Relaxed surfaces of Zn2HgSi3As6 (Pna21)

Miller indices refer to the conventional cell with roughly a = 20.6 Å, b = 8.0 Å, c = 6.5 Å. A slab's termination, or an adsorbate's site, needn't be the most stable one. Unless it was free, the lattice is the bulk crystal's, which may come from another functional.

A (010) slab (48 As, 8 Hg, 24 Si and 16 Zn atoms), relaxed in r2SCAN:
96
Lattice="6.5482 0 0 0 20.4152 0 0 0 28.369" pbc="T T F"
As 4.045 14.22 6.582
As 3.717 7.336 6.765
As 4.015 0.492 6.98
As 0.975 2.907 7.231
As 0.945 9.94 7.169
As 0.989 16.538 7.183
Hg 6.164 7.662 7.463
Zn 6.224 14.499 7.568
Zn 6.269 0.851 7.712
Si 3.079 9.259 7.732
Si 3.18 15.959 7.729
Si 3.174 2.407 7.793
As 4.251 4.087 8.943
Hg 3.288 13.207 8.944
Zn 3.288 6.368 9.064
Zn 3.3 19.774 9.064
Si 0.069 3.877 9.172
As 0.838 6.132 9.244
Si 0.049 10.685 9.213
As 4.195 10.702 9.171
Si 0.084 17.439 9.172
As 4.229 17.472 9.162
As 0.657 12.985 9.252
As 0.832 19.712 9.264
Hg 3.29 2.815 11.119
Si 0.05 7.313 11.144
As 0.878 16.342 11.099
As 4.216 0.33 11.179
Si 0.044 0.461 11.187
As 0.669 2.743 11.156
As 4.2 7.337 11.176
As 0.829 9.571 11.168
Zn 3.307 9.647 11.249
Si 0.043 14.142 11.216
As 4.211 14.178 11.286
Zn 3.337 16.463 11.251
As 0.938 6.244 13.025
Si 3.306 6.329 13.121
Zn 0.023 10.864 13.131
As 0.931 13.142 13.147
Zn 0.033 3.983 13.188
As 4.105 10.906 13.234
Si 3.317 13.151 13.198
Hg 6.547 17.64 13.204
Si 3.314 19.973 13.208
As 0.948 20.084 13.193
As 4.126 4.108 13.269
As 3.942 17.699 13.292
As 4.105 0.699 15.135
As 3.942 7.492 15.077
As 4.126 14.315 15.1
Zn 0.023 0.656 15.238
As 0.931 2.935 15.222
Si 3.317 2.944 15.171
Hg 6.547 7.433 15.165
Si 3.314 9.765 15.161
As 0.948 9.877 15.176
Zn 0.033 14.191 15.181
Si 3.306 16.536 15.248
As 0.938 16.451 15.344
As 4.211 3.971 17.083
Zn 3.337 6.255 17.118
Zn 3.307 19.855 17.12
Si 0.043 3.935 17.153
As 4.216 10.538 17.19
Si 0.044 10.669 17.182
As 0.669 12.951 17.213
Si 0.05 17.52 17.225
As 4.2 17.544 17.193
As 0.829 19.778 17.201
As 0.878 6.135 17.27
Hg 3.29 13.022 17.25
As 0.657 2.778 19.117
As 0.832 9.504 19.105
As 0.838 16.34 19.125
Si 0.049 0.477 19.156
As 4.195 0.494 19.198
Si 0.084 7.231 19.197
As 4.229 7.265 19.207
Si 0.069 14.085 19.197
Zn 3.3 9.567 19.305
Zn 3.288 16.576 19.305
Hg 3.288 3 19.425
As 4.251 14.295 19.426
Si 3.18 5.751 20.64
Si 3.174 12.615 20.576
Si 3.079 19.467 20.637
Zn 6.269 11.059 20.657
Zn 6.224 4.291 20.801
Hg 6.164 17.87 20.906
As 0.975 13.115 21.138
As 0.989 6.331 21.186
As 0.945 20.147 21.2
As 4.015 10.7 21.389
As 3.717 17.544 21.604
As 4.045 4.013 21.787

A (010) slab (48 As, 8 Hg, 24 Si and 16 Zn atoms), relaxed in r2SCAN:
96
Lattice="6.5482 0 0 0 20.4152 0 0 0 28.4138" pbc="T T F"
As 4.207 3.875 6.661
As 4.215 10.211 6.934
As 4.18 17.294 6.939
As 0.509 12.926 7.128
As 0.787 6.222 7.19
As 0.765 19.763 7.26
Hg 3.048 12.446 7.505
Si 6.194 4.24 7.648
Zn 3.153 5.783 7.707
Zn 3.114 19.276 7.741
Si 6.199 10.847 7.757
Si 6.218 17.766 7.755
Hg 3.344 2.938 8.968
As 0.905 16.251 8.967
As 0.688 2.787 9.131
Zn 3.395 16.452 9.106
Si 0.017 0.5 9.186
Si 0.072 7.269 9.197
As 0.882 9.518 9.21
Zn 3.411 9.58 9.197
Si 0.011 14.056 9.153
As 4.176 14.127 9.243
As 4.182 0.433 9.259
As 4.216 7.257 9.338
As 0.961 6.229 11.102
As 0.932 13.125 11.121
Hg 0.025 17.639 11.131
Zn 0.041 10.85 11.2
As 4.115 10.852 11.24
Si 3.327 13.112 11.181
As 3.942 17.682 11.219
As 0.932 20.101 11.199
Zn 0.038 3.985 11.253
As 4.118 4.038 11.319
Si 3.335 6.267 11.28
Si 3.31 19.972 11.251
Zn 0.027 14.188 13.138
As 4.124 14.289 13.056
As 4.097 0.649 13.206
Si 3.319 2.894 13.225
As 3.938 7.448 13.221
Hg 6.54 7.408 13.217
Si 3.326 9.723 13.183
As 0.958 9.848 13.238
Si 3.317 16.504 13.167
Zn 0.014 0.648 13.258
As 0.929 2.927 13.291
As 0.941 16.448 13.293
As 4.215 3.967 15.121
As 4.203 17.489 15.123
Si 0.043 3.911 15.247
As 4.232 10.567 15.175
Si 0.052 10.692 15.231
As 0.664 12.967 15.193
Hg 3.266 13.008 15.197
Si 0.045 17.521 15.189
As 0.823 19.766 15.208
Zn 3.289 19.767 15.156
Zn 3.301 6.228 15.276
As 0.85 6.127 15.358
Si 0.06 14.148 17.134
As 0.844 16.378 17.094
As 4.206 0.314 17.214
Si 0.036 0.443 17.162
As 0.668 2.733 17.195
Si 0.053 7.303 17.233
As 0.841 9.564 17.174
Zn 3.315 9.565 17.213
Zn 3.312 16.43 17.161
Hg 3.299 2.776 17.283
As 4.206 7.29 17.293
As 4.235 14.186 17.312
As 0.942 13.159 19.076
As 0.902 6.288 19.171
Zn 0.137 10.836 19.216
As 4.156 10.897 19.204
Si 3.346 13.147 19.217
Si 3.291 19.915 19.227
As 0.908 19.983 19.155
Zn 0.121 3.964 19.308
Si 3.285 6.359 19.26
As 3.962 17.628 19.282
As 4.179 4.164 19.447
Hg 0.069 17.477 19.446
Zn 6.388 1.139 20.673
Si 2.944 2.649 20.658
Si 2.924 9.568 20.657
Zn 6.428 14.632 20.707
Si 2.92 16.175 20.766
Hg 6.322 7.97 20.909
As 4.039 0.652 21.154
As 4.061 14.193 21.223
As 3.783 7.489 21.286
As 0.906 3.121 21.475
As 0.941 10.205 21.48
As 0.933 16.54 21.752

A (100) slab (24 As, 4 Hg, 12 Si and 8 Zn atoms), relaxed in r2SCAN with the first 24 atoms held:
48
Lattice="6.5482 0 0 0 8.0092 0 0 0 32.4536" pbc="T T F"
As 0.899 0.94 11.592
Si 3.29 1.008 11.614
Hg 3.227 5.024 11.761
As 0.621 5.058 11.767
Zn 6.538 0.949 13.874
As 4.067 1.029 13.869
Si 0.008 5.037 14.044
As 4.188 4.985 14.201
As 0.914 3.024 14.844
Si 3.282 2.972 15.001
As 0.793 6.981 15.176
Zn 3.264 7.06 15.171
As 3.895 2.952 17.278
Hg 6.501 2.986 17.284
Si 0.015 7.001 17.431
As 4.173 7.069 17.453
As 0.908 0.872 18.498
Si 3.278 0.999 18.452
Zn 3.268 5.023 18.495
As 0.813 5.112 18.585
As 4.088 1.108 20.667
Zn 6.542 1.019 20.757
As 4.182 4.877 20.755
Si 0.004 5.004 20.801
As 3.547 1.11 6.7
As 4.163 4.931 7.269
Hg 5.92 0.64 7.399
Si 6.308 4.809 7.958
As 0.898 2.863 8.154
Si 3.298 2.906 8.193
Zn 3.361 7.153 8.195
As 0.877 6.791 8.429
As 4.059 2.895 10.448
Zn 6.521 2.968 10.499
As 4.164 7.133 10.533
Si 6.533 7.017 10.634
As 0.887 3.049 21.792
Si 3.268 2.991 21.78
As 0.605 6.958 21.974
Hg 3.245 6.973 22.086
As 4.105 2.813 23.999
Zn 0.094 3.04 24.143
Si 0.071 6.815 24.283
Si 3.024 0.759 24.424
As 4.244 6.831 24.674
Zn 2.809 4.78 24.822
As 0.889 0.864 25.171
As 0.579 4.96 25.589

A (110) slab (48 As, 8 Hg, 24 Si and 16 Zn atoms), relaxed in r2SCAN:
96
Lattice="6.5482 0 0 0 21.9301 0 0 0 29.172" pbc="T T F"
As 0.516 10.961 7.04
As 0.709 14.659 7.114
Hg 3.054 10.708 7.573
As 4.194 8.383 7.788
As 0.851 19.149 7.925
Zn 2.856 14.912 8.118
Si 6.189 9.246 8.334
Si 0.092 12.847 8.453
As 4.22 12.893 8.545
Hg 0.17 16.673 8.642
As 0.917 0.931 8.877
Si 2.837 18.885 8.854
As 3.998 16.872 9.121
As 0.697 4.671 9.422
Si 3.074 0.696 9.583
As 4.171 20.604 9.743
Zn 0.182 20.654 9.754
As 4.297 2.579 9.98
Zn 2.988 4.621 10.135
Zn 3.38 8.587 10.108
As 0.856 8.485 10.168
Si 0.119 2.573 10.375
As 0.936 12.567 10.657
Si 3.329 12.571 10.704
Si 0.05 6.376 10.949
As 4.199 6.471 11.104
Si 3.301 16.422 11.36
As 0.922 16.485 11.363
Zn 0.039 10.473 11.537
As 4.111 10.482 11.581
Zn 0.058 14.329 12.12
As 4.142 14.333 12.051
As 0.858 20.216 12.101
Zn 3.326 20.152 12.119
As 0.681 2.186 12.639
Hg 3.3 2.288 12.555
As 4.232 18.021 12.83
Si 0.073 18.088 12.838
As 0.944 6.128 13.104
Si 3.312 6.261 13.265
As 4.24 0.001 13.525
Si 0.07 0.055 13.467
Si 3.321 10.145 13.804
As 0.951 10.282 13.809
Zn 0.05 4.101 14.076
As 4.144 4.225 14.135
As 0.652 13.896 14.502
Hg 3.258 13.931 14.499
As 3.926 8.034 14.67
Hg 6.533 7.999 14.673
As 0.87 17.705 15.037
Zn 3.324 17.829 15.096
As 4.225 11.648 15.363
Si 0.047 11.785 15.368
As 0.965 -0.001 15.647
Si 3.344 21.875 15.705
Si 0.038 15.669 15.907
As 4.218 15.802 16.068
Si 3.347 3.842 16.334
As 0.958 3.909 16.342
As 3.955 19.744 16.533
Hg 0.026 19.642 16.617
As 4.132 1.714 17.071
Zn 0.052 1.778 17.053
As 0.867 7.597 17.121
Zn 3.332 7.601 17.052
As 0.837 11.448 17.591
Zn 3.313 11.457 17.635
As 4.196 5.445 17.809
Si 0.027 5.508 17.812
As 0.925 15.459 18.068
Si 3.324 15.554 18.223
Si 0.055 9.359 18.468
As 4.21 9.363 18.515
Si 3.393 19.357 18.797
As 4.13 13.445 19.004
Zn 6.262 17.309 19.037
Zn 0.106 13.344 19.064
As 1.023 19.351 19.192
As 0.897 1.326 19.429
Zn 3.456 1.276 19.418
Si 6.349 21.234 19.589
As 3.971 17.259 19.75
As 0.723 5.058 20.051
Si 6.111 3.045 20.318
As 4.191 20.999 20.295
Hg 3.444 5.257 20.53
As 0.946 9.037 20.627
Si 3.366 9.083 20.719
Si 2.915 12.684 20.838
Zn 6.13 7.018 21.054
As 4.125 2.781 21.247
As 0.92 13.547 21.384
Hg 6.328 11.223 21.598
As 3.984 7.271 22.058
As 3.79 10.969 22.132

A (210) slab (48 As, 8 Hg, 24 Si and 16 Zn atoms), relaxed in r2SCAN with the first 38 atoms held:
96
Lattice="6.5482 0 0 0 25.9494 0 0 0 27.1087" pbc="T T F"
Hg 3.227 8.36 11.321
As 0.621 8.376 11.351
As 3.895 14.544 11.602
Hg 6.501 14.518 11.579
Si 3.282 4.545 11.707
As 0.914 4.7 11.65
As 0.908 0.498 12.213
Si 0.004 10.505 12.163
As 4.182 10.62 12.234
Si 3.278 0.612 12.284
Si 0.008 6.573 12.741
As 4.188 6.417 12.797
As 0.621 22.523 12.845
Hg 3.227 22.549 12.868
As 3.895 2.741 13.096
Hg 6.501 2.757 13.127
Zn 3.264 18.609 13.371
As 0.793 18.654 13.436
Zn 6.542 24.76 13.723
As 4.088 24.885 13.738
Si 3.278 14.825 13.863
As 0.908 14.867 13.991
As 0.899 10.917 14.305
Si 0.008 20.744 14.266
Si 3.29 10.941 14.372
As 4.188 20.653 14.404
As 4.173 16.808 14.772
Si 0.015 16.867 14.812
As 0.793 6.882 14.968
Zn 3.264 6.934 15.028
As 4.088 13.015 15.145
Zn 6.542 12.999 15.271
Zn 3.268 3.062 15.478
As 0.813 3.046 15.603
Zn 6.538 9.127 15.72
As 4.067 9.18 15.78
Si 3.29 25.143 15.936
As 0.899 25.203 15.976
As 0.703 13.652 7.223
As 0.881 9.834 7.462
As 0.803 5.89 7.788
Zn 3.025 13.803 7.881
As 4.216 15.903 8.075
Si 3.027 9.816 8.244
As 0.617 1.849 8.41
Si 0.085 11.772 8.534
As 4.225 11.781 8.458
Si 2.852 6.002 8.592
As 4.187 7.919 8.704
Si 6.351 15.21 8.681
Zn 0.17 7.954 8.946
As 0.636 24.065 9.082
Zn 2.84 2.141 9.164
Zn 0.138 4.054 9.351
As 4.112 4.251 9.483
As 0.854 20.324 9.537
Zn 2.924 24.219 9.772
Si 0.077 0.246 10.022
As 0.934 16.62 10.05
As 4.187 0.3 10.126
Si 3.283 16.342 10.191
As 4.237 22.215 10.212
Si 3.03 20.309 10.257
Si 0.063 22.315 10.564
As 0.835 12.156 10.722
Zn 3.294 12.305 10.742
As 4.084 18.406 11.056
Zn 6.536 18.67 11.126
Si 6.543 5.102 16.375
As 4.15 5.167 16.423
As 0.911 21.241 16.37
Si 3.312 21.243 16.537
Zn 6.256 23.308 16.79
As 4.104 1.19 16.866
Si 6.498 1.227 16.93
As 0.858 17.087 17.012
Zn 3.429 17.424 17.136
As 3.943 23.368 17.389
Hg 6.039 19.316 17.556
As 0.717 13.402 17.662
Hg 3.439 13.464 17.724
Si 6.057 15.393 17.902
As 0.9 9.547 18.023
Si 3.301 9.489 18.003
As 3.614 19.622 18.211
Si 6.242 11.452 18.331
As 0.889 5.3 18.551
Si 3.298 5.555 18.616
As 4.098 15.735 18.869
Hg 6.113 7.426 19.068
As 0.356 1.104 19.217
As 4.135 11.361 19.19
Hg 2.633 2.234 19.32
Zn 6.019 3.326 19.441
As 3.629 7.735 19.547
As 3.98 4.165 20.354

A (310) slab (48 As, 8 Hg, 24 Si and 16 Zn atoms), relaxed in r2SCAN with the first 36 atoms held:
96
Lattice="6.5482 0 0 0 31.5295 0 0 0 24.9619" pbc="T T F"
As 0.914 19.862 10.768
As 0.899 9.223 10.856
Si 3.29 9.261 10.917
Si 3.282 19.799 10.921
As 0.908 30.126 10.889
Si 3.278 30.253 10.936
As 3.895 0.971 11.306
Hg 6.501 0.993 11.333
As 4.088 11.448 11.261
As 4.067 22.013 11.317
Zn 6.542 11.457 11.387
Zn 6.538 22.071 11.372
As 0.793 5.402 12.313
As 0.813 15.848 12.267
Zn 3.268 15.973 12.256
As 0.621 26.407 12.293
Hg 3.227 26.437 12.31
Zn 3.264 5.466 12.361
As 4.067 7.816 12.649
Zn 6.538 7.753 12.601
As 3.895 18.341 12.669
Hg 6.501 18.311 12.652
Zn 6.542 28.775 12.706
As 4.088 28.901 12.695
Zn 3.268 1.762 13.575
Hg 3.227 12.226 13.629
As 0.793 22.735 13.645
Zn 3.264 22.677 13.59
As 0.813 1.771 13.701
As 0.621 12.247 13.656
Si 0.015 3.958 14.045
Si 0.004 14.496 14.026
Si 0.008 24.949 14.041
As 4.173 3.995 14.105
As 4.182 14.622 14.073
As 4.188 24.887 14.194
As 0.721 9.365 6.784
Hg 5.859 11.421 7.337
As 3.614 12.612 7.305
Zn 2.748 10.368 7.545
As 0.358 6.066 8.318
As 0.718 16.552 8.429
As 0.642 27.01 8.351
Hg 2.843 6.456 8.744
Si 0.039 8.387 8.797
As 4.174 8.648 8.814
As 4.174 18.971 8.9
As 4.156 29.514 8.861
Zn 2.945 27.424 8.991
Zn 3.058 16.789 9.054
As 0.799 2.574 9.359
Si 6.352 18.397 9.411
Si 6.301 28.847 9.421
As 0.804 23.453 9.482
Si 3.218 12.906 9.577
As 0.823 12.961 9.579
As 4.179 25.555 9.928
Si 3.017 23.597 10.04
Si 2.944 2.681 10.12
Si 0.029 25.58 10.143
As 4.164 4.594 10.174
Si 0.024 4.664 10.192
As 4.168 15.017 10.186
Si 6.546 15.047 10.179
As 0.917 8.74 14.67
Si 3.288 8.535 14.809
Si 6.28 21.033 14.785
As 0.905 29.736 14.756
Si 3.292 29.714 14.785
Si 3.338 19.043 14.858
As 0.935 19.135 15.079
As 4.105 0.276 15.36
Si 6.498 0.315 15.383
As 4.098 21.221 15.413
As 4.184 10.608 15.498
Si 0.042 10.795 15.46
Si 3.073 26.368 15.528
Zn 6.333 27.953 15.895
As 0.9 4.625 16.126
Hg 6.243 6.961 16.113
As 0.907 15.247 16.084
Zn 6.19 17.28 16.054
As 0.904 25.78 16.062
Si 3.32 4.842 16.173
Si 3.354 15.359 16.152
As 3.995 28.209 16.524
As 3.737 7.127 16.649
As 3.901 17.641 16.66
Zn 2.966 12.069 17.08
Zn 6.226 13.428 17.322
Zn 6.071 2.887 17.363
As 0.337 0.601 17.641
Hg 2.58 1.8 17.635
As 0.735 11.299 17.6
As 3.988 14.069 17.969
As 4.02 3.819 18.159

A (310) slab (48 As, 8 Hg, 24 Si and 16 Zn atoms), relaxed in r2SCAN with the first 36 atoms held:
96
Lattice="6.5482 0 0 0 31.5295 0 0 0 24.9619" pbc="T T F"
As 0.914 19.862 10.768
As 0.899 9.223 10.856
Si 3.29 9.261 10.917
Si 3.282 19.799 10.921
As 0.908 30.126 10.889
Si 3.278 30.253 10.936
As 3.895 0.971 11.306
Hg 6.501 0.993 11.333
As 4.088 11.448 11.261
As 4.067 22.013 11.317
Zn 6.542 11.457 11.387
Zn 6.538 22.071 11.372
As 0.793 5.402 12.313
As 0.813 15.848 12.267
Zn 3.268 15.973 12.256
As 0.621 26.407 12.293
Hg 3.227 26.437 12.31
Zn 3.264 5.466 12.361
As 4.067 7.816 12.649
Zn 6.538 7.753 12.601
As 3.895 18.341 12.669
Hg 6.501 18.311 12.652
Zn 6.542 28.775 12.706
As 4.088 28.901 12.695
Zn 3.268 1.762 13.575
Hg 3.227 12.226 13.629
As 0.793 22.735 13.645
Zn 3.264 22.677 13.59
As 0.813 1.771 13.701
As 0.621 12.247 13.656
Si 0.015 3.958 14.045
Si 0.004 14.496 14.026
Si 0.008 24.949 14.041
As 4.173 3.995 14.105
As 4.182 14.622 14.073
As 4.188 24.887 14.194
As 0.747 9.402 6.811
As 3.65 12.611 7.309
Hg 5.931 11.479 7.413
Zn 2.81 10.363 7.556
As 0.366 6.066 8.314
As 0.718 16.556 8.425
As 0.661 27.003 8.353
Hg 2.853 6.439 8.742
Si 0.048 8.384 8.797
As 4.183 8.635 8.817
As 4.173 18.965 8.897
As 4.165 29.48 8.877
Zn 3.058 16.792 9.047
Zn 2.973 27.371 8.993
As 0.801 2.574 9.358
Si 6.346 18.398 9.418
Si 6.32 28.839 9.413
As 0.796 23.45 9.488
Si 3.227 12.913 9.574
As 0.83 12.962 9.596
Si 3.086 23.494 9.823
As 4.168 25.522 9.984
Si 2.946 2.677 10.116
Si 0.017 25.566 10.141
As 4.167 4.592 10.177
Si 0.027 4.664 10.19
As 4.168 15.021 10.185
Si -0.001 15.06 10.173
As 0.913 8.734 14.671
Si 3.281 8.537 14.806
Si 6.274 21.04 14.782
As 0.908 29.736 14.754
Si 3.296 29.715 14.784
Si 3.336 19.046 14.856
As 0.932 19.139 15.072
As 4.104 0.283 15.36
Si 6.497 0.313 15.382
As 4.096 21.222 15.42
As 4.179 10.604 15.5
Si 0.027 10.789 15.454
Si 3.07 26.368 15.516
Zn 6.332 27.946 15.888
Zn 6.187 17.287 16.048
As 0.902 4.626 16.127
Hg 6.234 6.953 16.118
As 0.902 15.249 16.083
As 0.903 25.778 16.064
Si 3.321 4.843 16.171
Si 3.345 15.361 16.151
As 3.995 28.21 16.516
As 3.732 7.129 16.649
As 3.898 17.64 16.657
Zn 2.95 12.072 17.082
Zn 6.203 13.435 17.321
Zn 6.072 2.89 17.368
As 0.343 0.611 17.639
Hg 2.599 1.788 17.616
As 0.718 11.304 17.592
As 3.969 14.074 17.973
As 4.02 3.821 18.157

A (320) slab (72 As, 12 Hg, 36 Si and 24 Zn atoms), relaxed in r2SCAN:
144
Lattice="6.5482 0 0 0 47.3756 0 0 0 22.4775" pbc="T T F"
As 0.913 44.98 6.624
As 0.756 9.257 6.777
As 0.89 13.863 6.829
As 0.403 40.94 6.839
As 0.862 29.323 6.912
As 0.936 1.972 7.019
As 0.662 25.24 7.007
As 0.919 33.407 7.13
As 0.463 5.632 7.18
As 0.927 17.663 7.22
As 0.703 21.476 7.242
As 0.69 37.166 7.192
Hg 2.805 41.342 7.525
Hg 2.955 5.78 7.704
Zn 2.865 9.794 7.741
Si 2.859 45.176 7.67
Si 3.05 1.724 7.833
Si 2.857 13.76 7.839
Zn 2.882 25.482 7.782
Si 2.896 29.374 7.764
Si 3.075 33.237 7.846
Zn 2.99 37.178 7.847
Hg 0.188 11.535 7.866
Zn 2.996 21.521 7.923
As 4.238 31.267 7.934
Si 3.079 17.563 7.976
As 4.319 19.479 7.963
Zn 0.21 43.064 8.087
Zn 0.161 27.314 8.191
Zn 0.198 31.294 8.215
Hg 0.238 47.016 8.155
As 4.265 35.156 8.287
Si 0.068 39.17 8.34
As 4.062 47.084 8.27
As 4.27 3.572 8.395
Si 0.126 7.673 8.38
Zn 0.196 15.614 8.426
As 4.186 15.584 8.442
Si 0.122 19.523 8.441
Si 0.114 23.472 8.416
As 4.151 27.494 8.428
Si 0.127 35.234 8.43
As 4.21 39.172 8.428
As 4.206 43.386 8.366
Si 0.124 3.666 8.466
As 4.265 7.875 8.488
As 4.035 11.83 8.456
As 4.227 23.523 8.506
As 0.95 39.402 10.541
As 0.966 43.353 10.49
As 0.961 7.737 10.614
As 0.949 11.745 10.624
Hg 3.312 19.49 10.569
As 0.96 23.402 10.64
As 0.964 27.584 10.564
As 0.708 31.319 10.631
Hg 3.346 31.322 10.606
Zn 3.34 35.337 10.616
Si 3.329 39.389 10.593
Si 3.364 43.31 10.607
As 0.876 3.638 10.719
Zn 3.35 3.716 10.731
Si 3.355 7.793 10.664
Si 3.332 11.707 10.744
As 0.69 19.422 10.729
Si 3.332 23.582 10.686
Si 3.346 27.479 10.68
As 0.883 35.167 10.669
As 0.895 47.114 10.735
As 0.872 15.512 10.801
Zn 3.372 47.093 10.764
Zn 3.345 15.449 10.866
Zn 0.071 41.397 11.611
Zn 0.075 5.754 11.747
As 4.169 9.732 11.742
Zn 0.098 9.753 11.713
As 3.964 37.424 11.749
As 4.146 41.334 11.677
Si 0.058 45.139 11.733
Si 0.081 1.677 11.813
As 4.15 5.832 11.759
As 4.157 21.679 11.808
As 3.982 25.528 11.847
Si 0.072 29.367 11.797
Si 0.058 33.264 11.791
As 4.234 33.444 11.838
As 4.236 1.734 11.864
Si 0.09 13.536 11.871
As 4.224 17.444 11.937
Si 0.055 17.457 11.885
Zn 0.066 21.509 11.862
Hg 0.072 25.524 11.872
As 4.238 29.262 11.913
Hg 0.037 37.357 11.908
As 4.224 45.101 11.854
As 4.24 13.493 11.988
As 0.991 1.596 13.99
Si 3.398 5.805 14.012
As 0.936 17.674 14.049
Si 3.401 21.612 14.048
As 0.877 29.352 14.049
As 0.953 33.323 13.971
Si 3.396 37.324 14.036
As 0.912 41.262 14.036
As 0.761 45.017 14.022
Si 3.4 1.797 14.098
As 0.996 5.898 14.082
As 0.932 13.46 14.111
Si 3.342 17.676 14.138
Si 3.388 33.374 14.061
Zn 3.47 41.232 14.051
As 0.788 9.762 14.207
As 0.991 21.691 14.19
Hg 3.512 9.83 14.323
Zn 3.472 25.552 14.262
Zn 3.435 29.532 14.287
Zn 3.485 13.782 14.391
As 0.964 25.579 14.544
As 1.045 37.368 14.514
Si 6.353 39.283 14.502
Si 6.324 7.747 14.645
Zn 6.264 19.668 14.631
Si 6.349 23.61 14.631
Zn 6.271 35.325 14.554
Si 6.131 43.086 14.639
Hg 3.462 45.311 14.611
Si 6.17 27.472 14.714
Zn 6.156 31.365 14.695
Zn 6.14 47.052 14.736
Hg 6.229 3.69 14.773
Si 6.133 11.67 14.807
Hg 6.079 15.504 14.952
As 3.977 35.37 15.235
As 3.737 3.839 15.298
As 3.964 19.68 15.286
As 4.193 23.439 15.347
As 4.201 39.183 15.257
As 4.21 7.498 15.459
As 3.937 31.606 15.471
As 3.677 15.906 15.639
As 4.136 27.523 15.566
As 4.164 42.984 15.649
As 4.03 0.213 15.7
As 4.187 11.866 15.853
